Relaxed surfaces of Ca3Si2O7 (P21/c)

Miller indices refer to the conventional cell with roughly a = 7.9 Å, b = 8.9 Å, c = 10.6 Å, beta = 119.6°. A slab's termination, or an adsorbate's site, needn't be the most stable one. Unless it was free, the lattice is the bulk crystal's, which may come from another functional.

A (001) slab (24 Ca, 56 O and 16 Si atoms), relaxed in r2SCAN:
96
Lattice="7.8582 0 0 0 8.89 0 0 0 34.7406" pbc="T T F"
O 2.958 5.551 7.996
Ca 5.069 5.132 8.213
O 5.707 0.801 8.969
O 1.948 7.927 9.031
Si 2.031 6.295 9.084
O 0.487 5.87 9.335
O 6.095 3.548 9.419
Ca 7.497 8.07 9.725
Ca 3.534 0.378 9.786
O 5.48 6.606 9.8
Si 5.93 2.045 9.966
O 2.906 5.902 10.525
O 7.235 1.478 10.886
Si 4.392 6.486 11.018
O 4.715 2.018 11.062
Ca 7.146 5.038 11.057
O 1.977 1.226 11.302
Ca 3.172 3.656 11.471
O 4.144 7.974 11.613
O 0.825 3.539 11.837
Si 0.641 1.934 11.866
O 4.892 5.299 11.987
O 7.673 7.502 12.054
Ca 5.697 0.514 12.682
Ca 2.253 8.418 12.863
O 0.271 1.442 13.381
O 7.22 5.367 13.627
Si 7.313 6.972 13.553
O 3.138 3.56 13.662
O 3.859 0.926 14.091
O 5.954 7.625 14.116
Ca 0.817 3.772 14.291
Ca 4.89 5.288 14.271
O 3.138 6.77 14.409
O 0.676 7.516 14.566
Si 3.456 2.364 14.694
O 4.721 3.068 15.541
Si 1.914 6.807 15.463
O 2.252 2.306 15.767
Ca 4.538 8.228 15.813
Ca 0.53 0.813 15.922
O 7.296 3.18 16.035
O 1.5 5.354 16.035
O 6.049 0.915 16.48
O 2.205 7.979 16.534
Si 5.924 2.523 16.557
O 5.128 5.885 16.687
Ca 3.074 3.946 17.286
Ca 7.56 4.944 17.455
O 5.506 3.005 18.053
O 0.571 0.911 18.207
Si 4.711 6.367 18.184
O 4.586 7.975 18.261
O 1.276 3.536 18.705
O 3.339 5.71 18.706
Ca 2.247 8.077 18.819
Ca 6.097 0.662 18.928
O 0.525 6.584 18.974
O 5.914 5.822 19.2
Si 0.863 2.083 19.277
Si 7.178 6.526 20.047
O 2.101 1.374 20.175
O 7.497 2.12 20.331
Ca 5.745 3.602 20.47
Ca 1.959 5.118 20.45
O 4.681 1.265 20.624
O 6.776 7.964 20.65
O 3.415 3.523 21.114
O 7.496 5.33 21.079
Si 3.322 1.918 21.188
O 2.505 7.448 21.359
Ca 0.524 0.472 21.878
Ca 4.938 8.376 22.059
O 2.962 1.388 22.687
O 5.743 3.591 22.754
O 1.951 5.351 22.903
Si 2.135 6.956 22.874
O 6.491 0.916 23.128
Ca 7.463 5.234 23.269
O 0.8 7.664 23.439
Si 6.243 2.405 23.723
Ca 3.489 3.852 23.684
O 5.919 6.872 23.678
O 3.399 7.412 23.855
O 7.728 2.988 24.216
Si 4.704 6.845 24.775
O 5.155 2.284 24.94
Ca 3.137 0.82 25.016
Ca 7.101 8.512 24.954
O 4.539 5.342 25.322
O 2.29 3.021 25.405
O 0.828 0.963 25.71
Si 0.745 2.595 25.657
O 4.927 8.089 25.771
Ca 5.566 3.758 26.527
O 7.677 3.339 26.745

A (001) slab (24 Ca, 56 O and 16 Si atoms), relaxed in r2SCAN with the first 58 atoms held:
96
Lattice="7.8582 0 0 0 8.89 0 0 0 34.7406" pbc="T T F"
Si 0.652 1.916 11.95
O 0.78 3.524 11.87
O 4.835 5.352 11.957
O 7.769 7.441 12.105
Ca 5.688 0.522 12.694
Ca 2.288 8.368 12.857
O 0.207 1.449 13.445
O 3.141 3.538 13.593
Si 7.324 6.974 13.6
O 7.196 5.366 13.68
O 3.862 0.907 14.088
O 5.941 7.632 14.091
Ca 4.852 5.271 14.235
Ca 0.829 3.777 14.322
O 3.121 6.764 14.414
Si 3.458 2.365 14.65
O 0.654 7.519 14.64
O 4.722 3.074 15.505
Si 1.918 6.81 15.496
O 2.255 2.319 15.731
Ca 4.547 8.222 15.823
Ca 0.524 0.826 15.91
O 7.293 3.187 16.055
O 1.514 5.352 16.057
O 6.039 0.921 16.465
Si 5.91 2.529 16.545
O 2.236 7.983 16.553
O 5.169 5.894 16.7
Ca 3.088 3.923 17.289
Ca 7.547 4.967 17.452
O 5.465 2.996 18.04
O 0.541 0.907 18.188
Si 4.724 6.361 18.196
O 4.596 7.969 18.275
O 1.263 3.538 18.684
O 3.341 5.703 18.686
Ca 2.252 8.064 18.83
Ca 6.087 0.668 18.918
O 0.521 6.571 19.009
Si 0.858 2.08 19.245
O 5.912 5.816 19.235
O 2.122 1.371 20.1
Si 7.177 6.525 20.091
O 7.514 2.126 20.327
Ca 1.948 5.113 20.418
Ca 5.783 3.619 20.506
O 4.694 1.258 20.65
O 6.772 7.983 20.652
Si 3.311 1.916 21.14
O 3.439 3.524 21.06
O 7.494 5.352 21.148
O 2.57 7.441 21.296
Ca 0.488 0.522 21.884
Ca 4.947 8.368 22.047
O 2.866 1.449 22.635
O 5.799 3.538 22.783
Si 2.125 6.974 22.791
O 1.996 5.366 22.871
O 1.714 5.491 7.648
Ca 7.442 4.97 8.112
O 5.792 0.779 8.99
Si 1.943 6.31 9.002
O 1.971 7.936 8.987
O 6.631 3.431 9.424
Ca 3.555 0.438 9.729
O 0.568 5.952 9.821
O 5.795 6.534 9.786
Ca 7.515 8.104 9.865
Si 6.081 2.028 9.958
O 3.211 5.761 9.979
Si 4.523 6.441 10.774
O 7.251 1.359 11.001
O 4.782 2.158 10.952
Ca 7.07 5.03 11.288
O 2.009 1.237 11.386
Ca 3.158 3.701 11.379
O 4.121 7.905 11.408
O 6.514 0.985 23.333
Ca 7.477 5.189 23.362
O 0.768 7.653 23.355
Ca 3.565 3.86 23.453
O 3.384 7.531 23.74
O 5.853 6.732 23.789
Si 6.112 2.449 23.966
O 7.423 3.129 24.761
Si 4.553 6.862 24.783
Ca 3.119 0.786 24.876
O 2.209 2.938 24.92
O 4.84 2.356 24.955
Ca 7.079 8.452 25.012
O 4.004 5.459 25.316
Si 0.834 2.58 25.738
O 0.805 0.954 25.754
O 4.843 8.111 25.75
Ca 3.192 3.92 26.628
O 1.063 3.399 27.093

A (010) slab (24 Ca, 56 O and 16 Si atoms), relaxed in r2SCAN:
96
Lattice="7.8582 0 0 -2.6587 9.1905 0 0 0 31.7563" pbc="T T F"
O 0.704 0.919 7.948
Ca -1.924 7.766 7.85
O 0.35 8.449 7.885
O 6.557 3.327 8.017
Ca 0.483 4.468 8.038
Ca 2.979 1.494 8.055
O 4.595 6.052 8.23
O 1.958 6.38 8.322
O 2.721 3.923 8.433
Si 3.248 5.443 8.822
O -0.478 6.287 9.046
Si 0.774 7.346 8.971
O 4.782 1.676 9.33
Si 6.01 2.736 9.371
Si 0.565 0.873 9.55
O -2.43 8.54 10.038
O 1.949 1.416 10.196
O 7.216 1.828 10.157
O 1.17 7.888 10.45
O 3.339 5.488 10.455
O 5.693 3.771 10.583
Ca 5.655 6.04 10.589
Ca 3.416 3.108 10.825
Ca 5.602 0.106 10.926
Ca -0.452 9.103 11.922
Ca 1.844 6.161 12.052
Ca -0.466 3.136 12.288
O -0.464 5.42 12.317
O 4.036 1.309 12.353
O 1.883 3.724 12.359
O 3.228 7.885 12.683
O -2.072 7.306 12.803
O -0.117 0.662 12.913
Si 4.613 8.358 13.354
Si -0.788 6.47 13.496
O 0.405 7.563 13.525
Si 4.446 1.872 13.809
O 5.654 2.949 13.758
Si 2.005 3.79 13.968
O 2.458 5.279 14.44
O 3.188 2.74 14.51
O 0.617 3.294 14.615
O 4.77 0.818 14.982
O -1.183 5.909 14.958
Ca 2.126 7.725 15.04
O 4.469 8.269 14.961
Ca 7.086 1.544 15.215
Ca 4.834 4.522 15.347
Ca 0.366 4.669 16.409
Ca -1.887 7.647 16.542
Ca 3.074 1.465 16.717
O 0.73 0.921 16.795
O 6.383 3.282 16.798
O 0.43 8.372 16.774
O 4.583 5.897 17.141
O 2.011 6.45 17.246
O 2.741 3.911 17.317
Si 3.195 5.401 17.788
Si 0.754 7.319 17.947
O -0.454 6.242 17.998
O 4.794 1.627 18.231
Si 5.987 2.721 18.261
Si 0.586 0.833 18.403
O 5.316 8.529 18.844
O 7.272 1.885 18.954
O 1.971 1.305 19.074
O 5.663 3.77 19.44
O 3.316 5.466 19.397
O 1.164 7.882 19.403
Ca 5.666 6.055 19.469
Ca 3.355 3.03 19.704
Ca 5.651 0.088 19.834
Ca -0.403 9.085 20.831
Ca 1.783 6.082 20.932
Ca -0.456 3.151 21.167
O -0.493 5.419 21.173
O 4.03 1.302 21.306
O 1.861 3.703 21.301
O -2.016 7.362 21.599
O 3.251 7.775 21.56
O 7.63 0.65 21.718
Si 4.635 8.317 22.207
Si -0.81 6.454 22.385
O 0.417 7.514 22.426
O 5.677 2.904 22.71
Si 4.425 1.845 22.785
Si 1.951 3.747 22.935
O 2.479 5.268 23.323
O 3.241 2.811 23.435
O 0.604 3.138 23.526
Ca 4.717 4.722 23.718
O -1.357 5.864 23.739
Ca 2.221 7.696 23.701
O 4.495 8.271 23.809
O 4.85 0.742 23.871
Ca 7.124 1.424 23.906

A (10-1) slab (24 Ca, 56 O and 16 Si atoms), relaxed in r2SCAN with the first 48 atoms held:
96
Lattice="8.89 0 0 0 9.5673 0 0 0 31.315" pbc="T T F"
Ca 4.967 0.698 12.115
O 3.187 8.853 12.26
O 6.571 2.425 12.482
O 0.907 1.642 12.729
Si 2.08 2.746 12.74
O 5.366 6.545 12.826
Si 6.974 6.503 12.971
O 3.538 2.319 13.285
Ca 0.826 9.017 13.346
Ca 5.113 4.175 13.461
O 1.371 3.918 13.717
O 1.449 6.56 13.726
O 7.441 5.191 13.814
O 7.519 7.833 13.824
Ca 3.777 7.576 14.08
Ca 8.064 2.734 14.195
O 5.352 9.432 14.256
Si 1.916 5.248 14.569
O 3.524 5.206 14.715
O 7.983 0.542 14.812
Si 6.81 9.005 14.8
O 2.319 9.326 15.059
O 5.703 2.898 15.281
Ca 3.923 1.486 15.426
Ca 8.368 6.573 15.889
O 1.258 5.161 16.034
O 6.764 8.301 16.256
O 3.538 7.517 16.503
Si 2.365 8.621 16.515
O 7.969 2.853 16.6
Si 6.361 2.812 16.746
Ca 3.619 5.325 17.12
O 0.907 8.194 17.059
Ca 8.222 0.483 17.235
O 3.074 0.227 17.491
O 2.996 2.868 17.501
O 5.894 1.499 17.589
O 5.816 4.141 17.598
Ca 0.668 3.884 17.854
O 7.983 5.741 18.03
Ca 5.271 8.61 17.969
Si 2.529 1.556 18.344
O 0.921 1.515 18.489
Si 6.525 5.314 18.575
O 5.352 6.417 18.586
O 2.126 5.634 18.833
O 7.632 8.774 19.055
Ca 0.522 7.361 19.2
O 2.417 7.314 7.483
O 5.397 0.505 7.894
Ca 3.458 9.173 7.94
Si 2.4 6.525 8.867
O 7.904 0.519 9.094
O 3.514 5.37 9.113
Si 6.291 0.516 9.21
O 0.953 6.229 9.519
Ca 3.801 3.285 9.753
Ca 8.273 7.905 9.778
O 2.821 0.777 9.95
O 3.109 7.743 9.902
O 5.822 1.925 10.068
O 5.929 8.821 10.226
Ca 0.514 1.636 10.392
O 8.067 3.475 10.551
Ca 5.099 6.563 10.556
Si 2.497 8.975 10.811
Si 6.588 3.104 11.013
O 5.45 4.271 10.996
O 0.895 8.912 11.013
O 2.14 3.412 11.254
Ca 0.503 5.14 11.438
O 7.581 6.571 11.472
O 3.136 1.488 19.843
Ca 4.948 2.919 19.877
O 6.585 4.647 20.061
O 1.005 3.788 20.318
Si 2.143 4.955 20.302
O 5.34 8.715 20.302
Si 6.942 8.652 20.504
Ca 0.654 1.496 20.759
O 3.622 4.585 20.764
Ca 4.959 6.424 20.923
O 1.484 8.805 21.089
O 1.377 6.134 21.247
O 7.554 0.317 21.413
O 7.266 7.283 21.365
Ca 3.828 0.155 21.537
Ca 8.246 4.774 21.562
O 5.398 1.83 21.796
Si 1.846 7.543 22.105
O 7.959 2.689 22.202
O 3.459 7.541 22.221
Si 6.845 1.534 22.448
O 0.952 7.554 23.421
Ca 7.903 8.454 23.375
O 6.862 0.746 23.832

A (11-1) slab (24 Ca, 56 O and 16 Si atoms), relaxed in r2SCAN:
96
Lattice="9.5673 0 0 2.1837 11.6626 0 0 0 27.8646" pbc="T T F"
Ca 9.765 5.22 7.736
O 9.269 1.459 7.826
Ca 9.901 11.364 8.144
O 8.608 9.639 8.27
O 8.649 6.887 8.436
O 8.208 3.929 8.504
Si 8.535 2.409 8.913
Si 8.577 8.34 9.187
O 2.028 10.431 9.186
Ca 1.392 0.51 9.305
O 7.272 1.545 9.503
O 1.356 4.744 9.459
O 2.736 2.409 10.05
Ca 7.562 5.625 10.078
O 10.014 8.35 10.135
O 5.054 10.707 10.136
O 9.664 2.458 10.189
O 7.395 8.202 10.309
Ca 5.213 2.088 10.421
Si 1.511 3.422 10.385
O 5.791 4.204 10.544
Si 11.161 9.539 10.455
O 3.927 6.138 10.853
Ca 5.045 8.327 10.869
Ca 1.763 6.409 11.215
O 2.756 8.698 11.191
Si 4.946 5.135 11.561
O 10.433 10.48 11.569
Si 4.976 11.172 11.669
Ca 8.549 1.068 11.907
O 1.506 3.916 11.924
O 1.441 0.371 11.996
O 4.077 0.53 12.007
O 6.103 6.268 12.05
O 8.741 6.126 12.084
Ca 8.746 9.047 12.322
O 6.358 1.502 12.421
O 5.058 9.868 12.63
O 4.467 4.272 12.866
Si 7.429 6.37 13.028
Ca 2.805 2.458 13.082
Si 5.272 0.583 13.195
Ca 2.651 10.047 13.225
O 1.964 6.397 13.515
O 8.736 2.632 13.676
Ca 9.79 4.643 13.722
O 7.395 7.828 13.705
O 7.904 10.782 13.688
Ca 6.329 3.238 14.142
O 8.723 0.054 14.16
O 7.383 5.249 14.189
O 10.398 8.761 14.177
O 4.587 1.485 14.35
Ca 6.084 9.497 14.639
Si 10.847 7.298 14.67
Si 8.689 1.512 14.836
Ca 3.746 5.424 14.783
O 2.085 3.609 14.999
O 3.677 9.676 15.234
O 9.761 6.38 15.444
Ca 9.556 10.497 15.542
O 0.448 1.614 15.815
O 7.377 1.755 15.78
O 5.045 3.966 15.94
O 2.475 7.351 15.858
O 5.11 7.511 15.869
Ca 7.57 6.813 15.958
Si 3.759 8.372 16.196
Si 1.605 2.746 16.303
O 7.869 9.064 16.295
Ca 4.788 1.472 16.65
O 5.979 10.846 16.673
O 2.625 1.743 17.012
Ca 3.69 11.217 16.996
O 0.76 3.678 17.321
Ca 1.339 5.794 17.443
Si 7.141 10.005 17.41
Si 5.04 4.459 17.479
O 10.908 11.341 17.555
O 6.455 5.423 17.675
O 3.681 8.837 17.728
O 8.288 11.193 17.729
Ca 8.556 2.256 17.786
O 3.815 5.472 17.815
O 5.195 3.137 18.405
O 8.846 6.337 18.361
Ca 5.159 7.372 18.559
O 6.707 9.113 18.679
Si 9.725 11.204 18.678
Si 7.584 5.472 18.951
O 7.469 0.994 19.428
O 7.91 3.952 19.361
O 9.694 9.905 19.594
Ca 8.401 8.18 19.72
O 6.849 6.422 20.039
Ca 6.353 2.661 20.128

A (11-2) slab (36 Ca, 84 O and 24 Si atoms), relaxed in r2SCAN:
144
Lattice="11.8652 0 0 4.9 12.106 0 0 0 28.3429" pbc="T T F"
O 12.005 4.136 7.723
Ca 2.225 4.062 7.915
Ca 4.912 10.428 7.914
O 8.635 10.592 7.972
O 8.996 7.377 8.117
O 5.798 2.553 8.32
Ca 4.543 0.61 8.506
Ca 6.812 7.277 8.745
O 2.381 1.944 8.766
O 2.631 6.106 8.842
Ca 10.569 9.201 8.81
O 0.291 0.137 8.868
Ca 8.152 3.042 9.021
Si 11.14 3.923 9.043
O 9.772 4.927 9.01
O 11.297 11.469 8.982
O 10.345 2.525 9.176
O 12.746 8.721 9.245
O 6.479 9.449 9.182
O 15.402 9.508 9.197
Si 9.412 6.48 9.396
Si 7.889 10.282 9.358
Si 1.53 0.853 9.61
O 4.091 4.184 9.553
Si 5.302 3.07 9.767
Si 3.721 5.779 9.972
Si 13.992 9.367 9.993
O 7.566 11.783 10.021
O 5.058 6.686 10.087
Si 12.228 11.868 10.218
O 8 1.237 10.257
O 8.058 6.416 10.307
O 10.549 7.205 10.275
O 12.042 4.334 10.374
Ca 12.754 6.681 10.44
O 8.906 9.666 10.446
O 13.624 10.951 10.41
Ca 10.462 0.786 10.53
O 6.55 3.755 10.539
O 4.69 1.86 10.678
O 1.003 1.424 11.02
Ca 4.874 8.991 11.063
Ca 2.243 3.326 11.207
O 2.969 5.567 11.395
O 14.316 8.592 11.405
O 11.468 11.668 11.641
Ca 6.603 5.626 11.811
Ca 9.197 11.726 11.918
Ca 9.029 7.967 12.024
Ca 6.705 1.959 12.201
O 6.73 8.084 12.312
O 16.06 11.074 12.346
O 10.382 2.116 12.416
Ca 11.057 4.391 12.546
O 12.262 6.334 12.732
Ca 13.222 10.846 12.899
Ca 0.584 0.965 13.242
O 8.747 5.727 13.168
Ca 2.867 6.909 13.23
O 13.161 3.297 13.316
O 9.204 10.043 13.427
O 6.858 3.868 13.488
O 2.76 0.423 13.589
O 4.584 8.768 13.576
O 8.307 1.033 13.735
O 5.297 6.351 13.655
Si 5.965 7.816 13.712
O 5.29 1.071 13.762
Si 9.659 1.909 13.849
Si 4.242 10.38 13.821
O 10.625 8.028 13.955
Si 8.144 4.592 14.163
Si 11.839 6.905 14.18
O 9.357 3.469 14.388
Si 3.876 1.117 14.522
Si 10.324 9.588 14.494
Si 2.152 3.681 14.631
O 14.693 10.426 14.581
O 11.675 10.464 14.608
O 2.82 5.146 14.688
O 3.533 2.729 14.767
O 5.358 11.074 14.754
O 10.778 1.454 14.916
O 13.124 7.629 14.855
O 6.821 8.2 15.027
Ca 5.25 4.588 15.113
Ca 7.533 10.532 15.101
O 11.236 5.77 15.174
Ca 6.76 0.651 15.443
O 7.72 5.163 15.611
Ca 8.925 7.106 15.797
O 9.6 9.381 15.927
O 3.922 0.423 15.997
O 1.387 3.413 16.031
Ca 13.278 9.538 16.142
Ca 10.954 3.53 16.319
Ca 15.685 11.877 16.424
Ca 13.379 5.871 16.532
O 13.415 11.935 16.702
O 5.667 2.905 16.938
O 5.148 5.93 16.948
Ca 5.874 8.171 17.136
Ca 3.243 2.506 17.28
O 7.114 10.073 17.323
O 15.292 9.637 17.665
O 13.433 7.742 17.804
Ca 9.52 10.711 17.813
O 6.358 0.546 17.933
O 11.077 1.831 17.897
Ca 7.229 4.816 17.903
O 11.924 5.081 18.036
O 7.94 7.163 17.969
O 9.434 4.292 18.068
O 11.982 10.26 18.086
Si 12.654 11.735 18.125
O 3.059 4.811 18.256
O 5.451 11.82 18.322
Si 5.991 2.13 18.35
Si 4.396 5.718 18.371
Si 14.68 8.427 18.576
Si 6.587 10.644 18.733
O 4.026 7.313 18.79
Si 10.57 5.017 18.947
Si 12.094 1.215 18.985
O 4.58 1.989 19.146
O 7.237 2.776 19.098
O 1.639 2.048 19.16
O 9.637 8.972 19.166
O 10.211 6.57 19.333
Si 8.843 7.574 19.3
Ca 11.83 8.455 19.322
O 8.686 0.028 19.361
Ca 9.413 2.296 19.533
O 5.486 5.391 19.501
O 7.826 11.36 19.475
Ca 13.171 4.22 19.597
O 5.737 9.553 19.577
Ca 15.44 10.887 19.837
O 14.184 8.944 20.023
O 10.986 4.12 20.226
O 11.347 0.905 20.37
Ca 3.206 1.068 20.429
Ca 5.893 7.435 20.428
O 7.978 7.361 20.619

A (10-2) slab (24 Ca, 56 O and 16 Si atoms), relaxed in r2SCAN with the first 44 atoms held:
96
Lattice="8.89 0 0 0 13.9667 0 0 0 24.7729" pbc="T T F"
Ca 8.222 4.319 10.459
Ca 5.113 11.303 10.459
O 6.764 2.318 10.582
Si 2.365 2.727 10.626
O 6.571 9.301 10.582
Si 2.08 9.71 10.626
O 3.074 4.242 10.814
Si 2.529 5.821 10.813
O 1.371 11.225 10.814
Si 1.916 12.804 10.813
O 0.921 5.865 10.957
O 3.524 12.848 10.957
Ca 8.368 0.666 11.207
O 3.538 1.792 11.213
Ca 4.967 7.65 11.207
O 0.907 8.776 11.213
O 0.907 2.662 11.315
O 3.538 9.645 11.315
Ca 5.271 3.504 11.856
Ca 8.064 10.487 11.856
O 3.187 6.539 12.092
O 1.258 13.523 12.092
O 7.632 4.229 12.681
O 5.703 11.212 12.681
Ca 3.619 0.281 12.917
Ca 0.826 7.265 12.917
O 7.983 1.123 13.458
O 5.352 8.106 13.458
O 5.352 1.993 13.56
Ca 0.522 3.119 13.566
O 7.983 8.976 13.56
Ca 3.923 10.102 13.566
O 5.366 4.904 13.816
O 7.969 11.887 13.816
Si 6.974 4.948 13.96
O 7.519 6.526 13.959
Si 6.361 11.931 13.96
O 5.816 13.51 13.959
Si 6.525 1.058 14.147
Si 6.81 8.041 14.147
O 2.126 1.467 14.191
O 2.319 8.45 14.191
Ca 3.777 6.449 14.313
Ca 0.668 13.432 14.313
O 5.387 5.538 7.476
O 7.948 12.522 7.476
Ca 0.593 1.245 8.068
Ca 3.852 8.229 8.068
O 5.316 2.179 8.371
O 8.049 2.917 8.384
O 8.019 9.162 8.371
O 5.286 9.9 8.384
Ca 4.134 4.12 8.526
Ca 0.311 11.103 8.526
Si 6.314 5.95 8.716
Si 7.021 12.934 8.716
O 7.914 5.952 8.751
O 5.421 12.936 8.751
O 7.49 0.563 8.971
Si 6.796 2.104 8.982
O 2.322 2.464 9.003
O 5.845 7.547 8.971
Si 6.539 9.087 8.982
O 2.123 9.448 9.003
Ca 3.947 0.526 9.262
Ca 0.498 7.509 9.262
O 2.954 6.525 9.403
O 1.491 13.508 9.403
O 5.782 5.152 10.075
O 7.553 12.135 10.075
O 1.337 5.617 14.698
O 3.108 12.6 14.698
O 7.399 4.244 15.37
O 5.936 11.227 15.37
Ca 4.943 3.259 15.511
Ca 8.392 10.242 15.511
O 6.568 1.321 15.77
Si 2.094 1.681 15.791
O 1.4 3.222 15.802
O 6.767 8.304 15.77
Si 2.351 8.664 15.791
O 3.045 10.205 15.802
O 3.469 4.816 16.021
O 0.976 11.799 16.021
Si 1.869 4.818 16.057
Si 2.576 11.801 16.057
Ca 8.579 6.648 16.247
Ca 4.756 13.632 16.247
O 0.841 0.868 16.389
O 3.574 1.606 16.402
O 3.604 7.852 16.389
O 0.871 8.59 16.402
Ca 8.297 2.54 16.704
Ca 5.038 9.523 16.704
O 0.942 5.23 17.296
O 3.503 12.213 17.296
